Relaxed structures from a DFT study of Al on Zr's site in a stack of orthorhombic Hf0.5Zr0.5O2 between W(001) electrodes with 6.0 more O per nm²

They can include metastable forms and reference structures, such as a clean host or a free molecule. Learned potentials proposed many of the starting structures, and made any amorphous part.

A periodic cell (AlHf30O136W78Zr29), relaxed in r2SCAN:
274
Lattice="11.3919 0 0 0.3881 11.6729 0 0.3466 0.543 26.3883" pbc="T T T"
W 9.33 4.978 0.022
W 6.75 6.898 0.049
W 11.228 7.636 0.004
W 4.122 8.77 0.048
W 8.54 9.476 0.034
W 9.983 0.439 0.14
W 3.022 1.559 0.105
W 0.482 3.241 0.086
W 2.34 5.956 0.072
W 7.777 0.111 1.592
W 0.785 0.975 1.58
W 5.229 2.021 1.57
W 9.61 2.729 1.605
W 2.676 3.791 1.587
W 7.088 4.607 1.554
W 11.459 5.453 1.611
W 4.511 6.509 1.577
W 8.95 7.24 1.587
W 1.944 8.239 1.559
W 6.335 9.177 1.555
W 10.733 9.901 1.573
W 3.793 10.996 1.58
W 6.728 6.877 3.147
W 9.989 0.541 3.213
W 3.031 1.511 3.194
W 7.432 2.367 3.179
W 0.444 3.246 3.208
W 4.884 4.206 3.165
W 9.266 5.03 3.184
W 2.292 5.983 3.182
W 11.114 7.735 3.178
W 4.15 8.7 3.165
W 8.557 9.54 3.168
W 1.569 10.459 3.17
W 5.983 11.39 3.16
W 4.515 6.44 4.646
W 0.822 1.032 4.718
W 5.239 1.942 4.729
W 9.631 2.8 4.739
W 2.667 3.733 4.672
W 7.07 4.607 4.727
W 11.461 5.499 4.727
W 8.9 7.298 4.713
W 1.933 8.221 4.675
W 6.349 9.122 4.681
W 10.757 9.999 4.704
W 3.793 10.932 4.675
W 7.791 0.113 4.763
W 9.966 0.626 6.336
W 3.071 1.466 6.331
W 7.397 2.348 6.33
W 4.891 4.211 6.335
W 9.236 5.024 6.31
W 2.299 5.987 6.275
W 6.673 6.881 6.265
W 11.086 7.754 6.272
W 4.113 8.682 6.305
W 8.615 9.542 6.322
W 1.619 10.463 6.284
W 5.985 11.307 6.303
W 0.469 3.295 6.363
W 4.478 6.46 7.647
W 2.709 3.779 7.658
W 6.424 9.141 7.746
W 0.814 0.988 7.814
W 1.725 8.051 7.813
W 10.872 10.118 7.772
W 3.75 10.861 7.76
W 5.362 1.861 7.888
W 9.643 2.849 7.892
W 11.377 5.732 7.937
W 8.701 7.148 7.944
W 7.222 4.675 8.041
W 8.185 11.513 8.128
O 9.981 6.282 9.217
O 6.208 0.713 9.29
O 8.282 3.594 9.264
O 11.825 11.372 9.34
O 10.604 9.028 9.445
O 1.691 1.723 9.521
O 2.82 4.19 9.509
O 5.597 9.147 9.491
O 8.882 0.915 9.639
O 4.316 6.639 9.568
O 3.405 10.564 9.7
O 5.001 2.865 9.838
O 10.64 2.994 9.824
O 1.768 8.154 9.815
O 6.566 5.281 9.935
O 0.717 5.556 9.925
O 7.958 7.532 9.875
O 8.206 10.354 9.909
Zr 3.686 8.447 10.44
Zr 10.165 10.775 10.537
Zr 1.085 3.647 10.561
Zr 4.553 4.818 10.567
Zr 11.261 7.367 10.562
Zr 2.12 11.793 10.75
Zr 8.895 2.47 10.895
Zr 5.278 1.257 11.049
Al 7.904 6.025 11
Zr 7.058 9.057 10.961
O 9.661 6.479 11.848
O 7.109 1.871 11.875
O 2.878 4.099 11.946
O 8.223 4.398 11.883
O 3.64 6.696 11.912
O 10.592 9.017 11.938
O 6.236 11.123 11.903
O 0.601 11.158 11.929
O 3.423 0.491 12.04
O 1.226 1.904 12.008
O 5.19 8.759 11.953
O 2.778 9.616 12.196
O 9.247 0.298 12.298
O 7.238 7.175 12.296
O 0.439 4.635 12.438
O 5.546 5.018 12.452
O 1.015 7.336 12.454
O 10 2.707 12.626
O 8.121 9.658 12.642
O 4.872 2.454 12.707
Hf 2.124 5.744 13.117
Hf 0.926 9.32 13.148
Hf 4.56 10.397 13.131
Hf 2.898 2.409 13.244
Hf 9.945 4.717 13.178
Hf 5.297 6.975 13.188
Hf 9.167 8.028 13.242
Hf 7.838 11.665 13.217
Hf 11.068 1.07 13.266
Hf 6.616 3.483 13.25
O 7.248 1.719 14.43
O 5.15 8.723 14.425
O 0.663 11.021 14.438
O 6.05 11.22 14.426
O 1.198 1.853 14.521
O 2.745 4.035 14.509
O 8.138 4.242 14.459
O 9.68 6.36 14.461
O 3.625 6.519 14.464
O 10.584 8.849 14.486
O 3.376 10.482 14.834
O 1.634 8.437 14.935
O 9.945 1.112 15.017
O 3.642 1.414 14.96
O 10.568 3.805 15.028
O 1.002 5.787 14.955
O 6.073 6.113 14.96
O 7.914 8.106 14.978
O 8.511 10.816 15.006
O 5.53 3.49 15.072
Zr 5.531 1.438 15.73
Zr 8.874 2.682 15.744
Zr 3.486 8.423 15.745
Zr 6.822 9.657 15.723
Zr 1.04 3.784 15.799
Zr 4.376 4.999 15.792
Zr 7.948 6.102 15.757
Zr 11.344 7.299 15.77
Zr 10.401 10.758 15.783
Zr 2.367 11.98 15.788
O 7.347 1.916 17.006
O 8.231 4.428 17.023
O 9.769 6.603 17.019
O 3.764 6.78 17.049
O 5.3 8.937 17.001
O 10.695 9.089 17.027
O 0.807 11.289 17.002
O 6.192 11.428 16.991
O 1.35 2.113 17.082
O 2.871 4.28 17.104
O 2.852 9.492 17.438
O 3.144 0.388 17.537
O 4.9 2.416 17.522
O 10.053 2.729 17.521
O 0.423 4.805 17.537
O 5.575 5.063 17.532
O 7.33 7.098 17.531
O 1.123 7.383 17.518
O 8.012 9.721 17.487
O 9.791 11.761 17.553
Hf 11.127 1.169 18.296
Hf 3.023 2.413 18.346
Hf 6.63 3.479 18.265
Hf 9.913 4.743 18.286
Hf 5.445 7.057 18.318
Hf 9.046 8.148 18.28
Hf 0.979 9.413 18.262
Hf 4.602 10.474 18.277
Hf 7.88 11.732 18.251
Hf 2.14 5.815 18.367
O 7.255 1.729 19.55
O 10.573 8.896 19.545
O 0.694 11.062 19.514
O 6.114 11.205 19.531
O 1.238 1.852 19.644
O 8.15 4.213 19.561
O 9.641 6.404 19.568
O 3.673 6.502 19.629
O 5.144 8.724 19.555
O 2.695 4.026 19.684
O 9.97 1.174 20.026
O 5.455 3.493 19.978
O 10.624 3.806 20.003
O 7.899 8.168 20.03
O 1.654 8.445 19.964
O 3.419 10.471 20.012
O 8.541 10.802 20.001
O 3.712 1.422 20.053
O 0.981 5.817 20.099
O 6.112 6.126 20.053
Zr 5.599 1.434 20.802
Zr 8.919 2.705 20.841
Zr 11.308 7.382 20.821
Zr 10.395 10.806 20.771
Zr 4.424 4.952 20.916
Zr 7.95 6.153 20.875
Zr 3.472 8.465 20.867
Zr 6.867 9.7 20.878
Zr 2.426 11.996 20.852
Zr 1.001 3.788 20.991
O 0.835 11.244 22.039
O 8.273 4.478 22.142
O 5.317 8.994 22.136
O 10.693 9.186 22.121
O 6.242 11.484 22.102
O 7.425 1.968 22.193
O 9.824 6.657 22.157
O 3.771 6.825 22.235
O 1.422 2.094 22.298
O 2.919 4.319 22.339
O 4.993 2.592 22.416
O 10.318 2.91 22.417
O 1.225 7.59 22.441
O 5.75 5.164 22.5
O 8.144 9.842 22.54
O 9.827 11.983 22.474
O 0.489 5.005 22.64
O 7.378 7.285 22.582
O 2.871 9.556 22.557
O 3.648 12.106 22.578
Hf 11.106 1.167 23.228
Hf 0.962 9.565 23.325
Hf 3.244 2.382 23.381
Hf 6.67 3.541 23.387
Hf 9.945 4.823 23.376
Hf 2.144 6.059 23.351
Hf 5.524 7.095 23.387
Hf 9.14 8.232 23.44
Hf 4.63 10.491 23.429
Hf 7.921 11.791 23.403
O 10.841 8.774 24.623
O 6.267 11.038 24.606
O 0.955 11.312 24.578
O 5.184 3.8 24.749
O 8.301 3.876 24.685
O 9.351 6.379 24.655
O 5.027 8.627 24.668
O 3.669 5.971 24.816
O 4.133 1.308 24.918
O 6.992 1.664 24.871
O 10.258 1.817 24.877
O 9.12 11.052 24.866
O 2.095 2.998 25.011
O 6.349 6.226 25.039
O 1.464 7.226 25.012
O 11.036 4.546 25.102
O 7.986 8.639 25.089
O 3.285 10.323 25.066
W 5.226 4.876 26.307
W 6.292 12.059 26.297
W 7.785 2.907 26.371
W 1.916 10.94 26.384

A periodic cell (AlHf30O136W78Zr29), relaxed in r2SCAN:
274
Lattice="11.3919 0 0 0.3881 11.6729 0 0.3466 0.543 26.3883" pbc="T T T"
W 9.36 4.925 0.03
W 11.249 7.593 0.011
W 8.57 9.415 0.036
W 1.597 10.351 0.012
W 10.021 0.379 0.142
W 3.058 1.504 0.102
W 0.509 3.192 0.09
W 2.361 5.907 0.076
W 6.78 6.833 0.056
W 4.153 8.723 0.056
W 7.823 0.051 1.592
W 0.832 0.919 1.588
W 5.269 1.959 1.567
W 9.653 2.668 1.616
W 2.712 3.729 1.594
W 7.122 4.546 1.556
W 11.493 5.394 1.602
W 4.544 6.451 1.578
W 8.985 7.186 1.592
W 1.975 8.176 1.564
W 6.375 9.117 1.564
W 10.777 9.847 1.584
W 3.84 10.937 1.596
W 10.04 0.473 3.207
W 3.074 1.442 3.209
W 7.472 2.305 3.181
W 0.484 3.175 3.218
W 4.92 4.137 3.17
W 9.306 4.966 3.193
W 2.327 5.911 3.187
W 6.762 6.814 3.155
W 11.15 7.673 3.194
W 4.188 8.638 3.168
W 8.596 9.479 3.178
W 1.616 10.394 3.186
W 6.026 11.333 3.167
W 4.543 6.36 4.64
W 0.878 0.961 4.731
W 5.282 1.881 4.727
W 2.707 3.654 4.705
W 7.117 4.55 4.729
W 11.502 5.426 4.696
W 8.945 7.232 4.724
W 1.962 8.143 4.675
W 6.398 9.063 4.694
W 10.808 9.931 4.723
W 3.844 10.862 4.717
W 8.232 11.732 4.748
W 9.677 2.739 4.756
W 6.716 6.793 6.247
W 10.037 0.523 6.3
W 7.443 2.298 6.317
W 4.921 4.149 6.338
W 2.31 5.889 6.285
W 11.11 7.652 6.334
W 4.155 8.565 6.266
W 8.654 9.508 6.326
W 1.678 10.372 6.309
W 6.066 11.301 6.31
W 3.118 1.348 6.371
W 0.493 3.205 6.376
W 9.314 4.987 6.359
W 4.517 6.421 7.649
W 2.762 3.654 7.734
W 6.43 9.035 7.742
W 0.872 0.974 7.805
W 11.506 5.542 7.778
W 1.789 8.07 7.778
W 10.923 10.102 7.798
W 5.369 1.851 7.853
W 8.715 7.17 7.933
W 3.958 10.621 7.871
W 9.568 2.543 7.978
W 7.28 4.554 7.997
W 8.32 11.61 8.108
O 7.397 8.102 9.229
O 6.273 0.856 9.297
O 8.134 3.417 9.289
O 5.313 9.582 9.365
O 11.832 11.356 9.351
O 9.07 1.05 9.498
O 1.672 1.83 9.503
O 2.69 4.425 9.498
O 10.486 9.029 9.476
O 4.377 6.769 9.561
O 3.142 10.577 9.721
O 4.807 2.92 9.83
O 0.339 5.565 9.769
O 9.195 6.506 9.773
O 1.663 8.06 9.767
O 6.558 5.29 9.867
O 8.216 10.581 9.93
O 10.59 3.092 9.963
Zr 3.551 8.518 10.419
Zr 4.518 4.914 10.537
Zr 10.177 10.8 10.541
Zr 1.033 3.716 10.577
Zr 11.066 7.352 10.565
Zr 6.921 9.284 10.845
Zr 2.063 11.891 10.764
Al 7.911 5.934 10.906
Zr 5.248 1.368 11.024
Zr 8.918 2.497 10.99
O 7.067 1.949 11.869
O 2.869 4.16 11.935
O 8.27 4.441 11.898
O 3.636 6.726 11.883
O 5.133 8.832 11.882
O 10.553 9.093 11.949
O 6.178 11.194 11.862
O 3.386 0.563 12.03
O 1.186 1.995 12.015
O 7.252 7.285 11.98
O 0.564 11.229 11.955
O 9.795 6.559 12.113
O 9.2 0.44 12.21
O 2.736 9.663 12.221
O 0.435 4.7 12.411
O 5.581 5.086 12.393
O 1.021 7.393 12.388
O 8.071 9.729 12.533
O 4.853 2.519 12.715
O 9.986 2.774 12.738
Hf 2.106 5.813 13.103
Hf 5.311 7.04 13.108
Hf 0.888 9.345 13.143
Hf 4.514 10.453 13.109
Hf 2.881 2.471 13.238
Hf 7.802 11.717 13.18
Hf 11.055 1.126 13.298
Hf 6.597 3.546 13.265
Hf 9.962 4.794 13.261
Hf 9.104 8.113 13.252
O 7.233 1.758 14.421
O 3.635 6.582 14.421
O 5.128 8.775 14.369
O 6.033 11.273 14.393
O 1.186 1.9 14.527
O 2.736 4.096 14.506
O 8.127 4.276 14.476
O 10.554 8.876 14.49
O 0.639 11.055 14.451
O 9.611 6.417 14.571
O 3.364 10.526 14.832
O 0.961 5.831 14.922
O 6.075 6.142 14.872
O 7.816 8.144 14.909
O 1.612 8.461 14.92
O 8.511 10.832 14.928
O 9.926 1.141 15.033
O 3.624 1.462 14.953
O 5.513 3.535 15.066
O 10.565 3.859 15.093
Zr 5.513 1.483 15.72
Zr 3.473 8.464 15.712
Zr 6.791 9.714 15.696
Zr 1.963 0.344 15.794
Zr 8.865 2.72 15.754
Zr 1.05 3.826 15.817
Zr 4.362 5.062 15.764
Zr 7.904 6.136 15.785
Zr 11.307 7.331 15.784
Zr 10.379 10.788 15.791
O 7.334 1.955 17.002
O 8.229 4.463 17.036
O 3.762 6.819 17.024
O 5.287 8.979 16.972
O 10.698 9.125 17.033
O 0.797 11.328 17.009
O 6.185 11.466 16.973
O 1.346 2.15 17.089
O 2.871 4.326 17.098
O 9.756 6.65 17.071
O 2.842 9.522 17.42
O 8.023 9.756 17.435
O 3.14 0.418 17.529
O 4.892 2.453 17.514
O 10.037 2.754 17.543
O 0.418 4.839 17.543
O 5.596 5.106 17.483
O 7.31 7.158 17.526
O 1.118 7.409 17.514
O 9.776 11.796 17.548
Hf 7.869 11.758 18.247
Hf 11.116 1.197 18.307
Hf 3.024 2.441 18.35
Hf 6.622 3.512 18.264
Hf 9.908 4.773 18.302
Hf 5.43 7.086 18.314
Hf 9.033 8.192 18.302
Hf 0.981 9.436 18.267
Hf 4.589 10.5 18.269
Hf 2.129 5.849 18.372
O 7.25 1.748 19.547
O 5.135 8.747 19.544
O 0.684 11.078 19.521
O 6.11 11.221 19.52
O 1.235 1.87 19.649
O 8.144 4.229 19.569
O 9.63 6.422 19.597
O 3.676 6.518 19.617
O 10.575 8.908 19.555
O 2.69 4.046 19.681
O 9.962 1.184 20.035
O 3.711 1.435 20.043
O 5.441 3.509 19.962
O 10.624 3.824 20.012
O 6.111 6.136 20.034
O 7.881 8.181 20.035
O 1.658 8.454 19.96
O 3.406 10.486 19.999
O 8.543 10.803 19.975
O 0.979 5.832 20.104
Zr 5.598 1.444 20.802
Zr 8.917 2.721 20.846
Zr 11.307 7.394 20.833
Zr 10.389 10.816 20.78
Zr 4.422 4.967 20.912
Zr 7.94 6.161 20.89
Zr 3.471 8.483 20.875
Zr 6.858 9.718 20.881
Zr 2.422 12.011 20.853
Zr 1.004 3.794 20.998
O 8.288 4.485 22.149
O 5.317 9.01 22.137
O 10.705 9.196 22.13
O 0.839 11.257 22.05
O 6.261 11.496 22.1
O 7.435 1.977 22.196
O 9.83 6.668 22.174
O 3.786 6.828 22.227
O 1.434 2.1 22.304
O 2.925 4.324 22.334
O 5.002 2.595 22.407
O 10.331 2.908 22.421
O 1.241 7.602 22.444
O 5.765 5.158 22.485
O 8.156 9.835 22.522
O 9.834 11.981 22.484
O 0.495 5.014 22.641
O 7.38 7.283 22.597
O 2.873 9.571 22.556
O 3.664 12.107 22.558
Hf 11.11 1.173 23.243
Hf 2.155 6.061 23.348
Hf 0.969 9.574 23.334
Hf 3.259 2.38 23.383
Hf 6.676 3.539 23.394
Hf 9.957 4.82 23.385
Hf 5.529 7.08 23.4
Hf 9.149 8.235 23.449
Hf 4.633 10.503 23.447
Hf 7.935 11.782 23.41
O 10.865 8.747 24.628
O 6.29 11.005 24.604
O 0.964 11.31 24.601
O 5.162 3.758 24.737
O 8.31 3.852 24.684
O 9.377 6.355 24.675
O 5.049 8.603 24.671
O 3.685 5.96 24.801
O 4.118 1.252 24.894
O 7.014 1.626 24.881
O 10.201 1.764 24.882
O 9.12 10.979 24.855
O 2.109 2.962 25.016
O 6.365 6.174 25.034
O 1.467 7.171 25.023
O 11.054 4.492 25.101
O 7.994 8.593 25.097
O 3.3 10.28 25.071
W 5.253 4.82 26.312
W 6.347 12.002 26.314
W 7.832 2.862 26.373

A periodic cell (AlHf30O136W78Zr29), relaxed in r2SCAN:
274
Lattice="11.3919 0 0 0.3881 11.6729 0 0.3466 0.543 26.3883" pbc="T T T"
W 9.42 4.92 0.043
W 11.299 7.598 0.013
W 8.631 9.395 0.031
W 1.645 10.34 0.017
W 3.12 1.511 0.09
W 0.562 3.196 0.09
W 2.419 5.909 0.07
W 6.833 6.806 0.062
W 4.211 8.725 0.058
W 10.085 0.384 0.152
W 7.891 0.041 1.602
W 0.902 0.922 1.586
W 5.33 1.945 1.572
W 9.716 2.66 1.626
W 2.774 3.729 1.6
W 7.186 4.533 1.566
W 11.558 5.392 1.608
W 4.606 6.445 1.584
W 9.047 7.179 1.605
W 2.037 8.169 1.565
W 6.439 9.109 1.564
W 10.84 9.845 1.587
W 3.904 10.937 1.6
W 10.106 0.464 3.22
W 3.135 1.436 3.22
W 7.536 2.296 3.19
W 0.553 3.168 3.229
W 4.986 4.126 3.179
W 9.376 4.958 3.202
W 2.395 5.901 3.194
W 6.829 6.804 3.166
W 11.221 7.664 3.198
W 4.253 8.629 3.167
W 8.658 9.472 3.177
W 1.679 10.386 3.191
W 6.085 11.325 3.169
W 0.938 0.947 4.742
W 5.342 1.875 4.737
W 2.77 3.644 4.722
W 7.19 4.549 4.737
W 11.577 5.418 4.703
W 4.613 6.346 4.651
W 9.033 7.231 4.735
W 2.035 8.133 4.672
W 6.466 9.06 4.69
W 10.87 9.915 4.718
W 3.9 10.85 4.734
W 8.29 11.729 4.75
W 9.746 2.721 4.772
W 4.243 8.524 6.244
W 10.103 0.489 6.325
W 7.512 2.29 6.326
W 5.014 4.152 6.336
W 9.4 4.963 6.345
W 2.388 5.866 6.307
W 6.831 6.807 6.27
W 8.704 9.532 6.307
W 1.727 10.341 6.33
W 6.106 11.284 6.31
W 3.155 1.347 6.394
W 0.563 3.182 6.401
W 11.213 7.644 6.355
W 4.607 6.387 7.676
W 0.914 0.92 7.822
W 5.397 1.876 7.849
W 2.874 3.696 7.78
W 11.543 5.488 7.768
W 2.035 8.14 7.777
W 6.49 9.048 7.754
W 10.865 9.964 7.798
W 8.819 7.218 7.902
W 3.965 10.525 7.919
W 9.576 2.484 8.001
W 7.332 4.545 8.019
W 8.321 11.582 8.108
O 6.193 0.838 9.302
O 8.022 3.263 9.296
O 7.513 8.135 9.267
O 8.686 5.915 9.366
O 5.322 9.511 9.353
O 11.863 11.212 9.392
O 9.124 0.997 9.49
O 1.589 1.809 9.54
O 2.544 4.472 9.536
O 4.24 6.799 9.544
O 10.359 8.889 9.487
O 4.595 2.859 9.753
O 11.598 5.599 9.764
O 1.67 8.152 9.783
O 3.306 10.722 9.828
O 6.321 5.188 9.862
O 8.193 10.611 9.949
O 10.51 3.116 9.967
Zr 3.548 8.604 10.432
Zr 10.161 10.761 10.533
Zr 0.941 3.704 10.589
Zr 4.363 4.948 10.559
Zr 11.239 7.399 10.629
Zr 6.896 9.28 10.84
Zr 2.014 11.892 10.8
Al 7.71 5.856 10.858
Zr 5.155 1.372 11.004
Zr 8.844 2.438 10.977
O 6.989 1.929 11.853
O 8.159 4.412 11.878
O 9.671 6.576 11.87
O 3.59 6.72 11.894
O 7.167 7.259 11.941
O 5.105 8.848 11.907
O 6.12 11.204 11.856
O 1.125 2.016 12.031
O 2.79 4.161 11.966
O 10.573 9.104 11.954
O 11.903 11.254 12.002
O 3.318 0.582 12.113
O 9.147 0.44 12.188
O 2.689 9.691 12.231
O 0.362 4.755 12.395
O 5.515 5.098 12.413
O 1.004 7.413 12.412
O 8.049 9.724 12.514
O 4.788 2.554 12.676
O 9.923 2.78 12.72
Hf 2.081 5.798 13.137
Hf 5.27 7.046 13.117
Hf 4.477 10.469 13.127
Hf 6.535 3.545 13.244
Hf 9.872 4.804 13.171
Hf 9.09 8.102 13.181
Hf 0.866 9.401 13.194
Hf 7.749 11.725 13.16
Hf 10.998 1.148 13.315
Hf 2.831 2.463 13.253
O 7.188 1.767 14.403
O 3.593 6.587 14.437
O 5.089 8.782 14.386
O 5.999 11.273 14.395
O 1.14 1.898 14.54
O 2.683 4.099 14.52
O 8.072 4.304 14.452
O 9.593 6.426 14.452
O 10.508 8.876 14.474
O 0.587 11.07 14.483
O 3.317 10.533 14.842
O 0.94 5.845 14.941
O 6.032 6.16 14.891
O 7.792 8.144 14.851
O 1.578 8.481 14.938
O 8.469 10.841 14.913
O 9.868 1.152 15.037
O 3.592 1.472 14.966
O 10.519 3.884 15.035
O 5.469 3.539 15.058
Zr 5.483 1.487 15.726
Zr 8.821 2.751 15.731
Zr 7.885 6.15 15.741
Zr 3.448 8.469 15.729
Zr 6.771 9.706 15.687
Zr 1.928 0.353 15.812
Zr 0.984 3.836 15.821
Zr 4.328 5.062 15.776
Zr 11.282 7.348 15.771
Zr 10.318 10.797 15.806
O 7.307 1.965 16.993
O 8.192 4.478 17.017
O 9.718 6.654 17.016
O 3.736 6.828 17.034
O 5.262 8.987 16.975
O 10.67 9.13 17.029
O 0.761 11.339 17.022
O 6.16 11.467 16.973
O 1.318 2.161 17.092
O 2.836 4.335 17.104
O 2.814 9.532 17.427
O 8.013 9.76 17.411
O 3.112 0.424 17.537
O 4.864 2.459 17.513
O 10.019 2.767 17.505
O 0.381 4.853 17.542
O 5.556 5.106 17.494
O 7.283 7.169 17.49
O 1.087 7.416 17.509
O 9.744 11.807 17.554
Hf 7.837 11.765 18.249
Hf 11.085 1.21 18.308
Hf 6.594 3.517 18.263
Hf 9.87 4.776 18.291
Hf 5.413 7.09 18.312
Hf 9.009 8.188 18.287
Hf 0.953 9.442 18.269
Hf 4.564 10.504 18.273
Hf 2.995 2.452 18.35
Hf 2.103 5.859 18.373
O 7.221 1.75 19.544
O 5.11 8.748 19.543
O 0.656 11.082 19.526
O 6.087 11.22 19.523
O 1.21 1.875 19.647
O 8.123 4.226 19.559
O 9.603 6.427 19.572
O 3.653 6.521 19.618
O 10.549 8.908 19.551
O 2.665 4.052 19.682
O 9.933 1.187 20.031
O 3.69 1.443 20.039
O 5.42 3.51 19.966
O 10.601 3.821 19.993
O 6.097 6.137 20.027
O 7.853 8.181 20.015
O 1.638 8.457 19.958
O 3.383 10.487 20.002
O 8.522 10.802 19.967
O 0.952 5.834 20.102
Zr 5.572 1.446 20.807
Zr 8.897 2.725 20.845
Zr 11.293 7.4 20.832
Zr 10.365 10.814 20.782
Zr 2.399 12.014 20.847
Zr 4.403 4.974 20.909
Zr 7.92 6.166 20.894
Zr 3.454 8.485 20.882
Zr 6.84 9.714 20.881
Zr 0.975 3.799 20.997
O 8.285 4.487 22.142
O 5.304 9.013 22.135
O 10.698 9.196 22.132
O 0.825 11.258 22.052
O 6.255 11.496 22.103
O 7.424 1.977 22.198
O 9.818 6.667 22.167
O 3.781 6.827 22.221
O 1.415 2.097 22.302
O 2.914 4.327 22.326
O 4.992 2.593 22.418
O 10.326 2.906 22.412
O 1.236 7.601 22.439
O 5.761 5.154 22.479
O 8.152 9.828 22.51
O 9.822 11.979 22.484
O 3.657 12.102 22.532
O 0.485 5.015 22.64
O 7.37 7.282 22.6
O 2.867 9.568 22.571
Hf 11.095 1.169 23.248
Hf 2.152 6.064 23.348
Hf 0.964 9.579 23.34
Hf 3.233 2.378 23.365
Hf 6.673 3.544 23.389
Hf 9.951 4.814 23.394
Hf 5.513 7.068 23.42
Hf 9.149 8.233 23.448
Hf 4.635 10.516 23.445
Hf 7.927 11.774 23.41
O 10.875 8.742 24.635
O 6.287 11.01 24.613
O 0.981 11.318 24.605
O 8.322 3.832 24.663
O 9.398 6.345 24.685
O 5.083 8.606 24.672
O 5.191 3.747 24.76
O 3.72 5.99 24.77
O 9.11 10.949 24.841
O 4.069 1.241 24.86
O 7.043 1.601 24.902
O 10.178 1.745 24.888
O 2.133 3.004 25.008
O 6.397 6.161 25.038
O 1.496 7.171 25.028
O 11.081 4.484 25.104
O 8.023 8.577 25.105
O 3.335 10.276 25.078
W 5.311 4.805 26.332
W 6.435 11.988 26.335
W 7.895 2.853 26.371
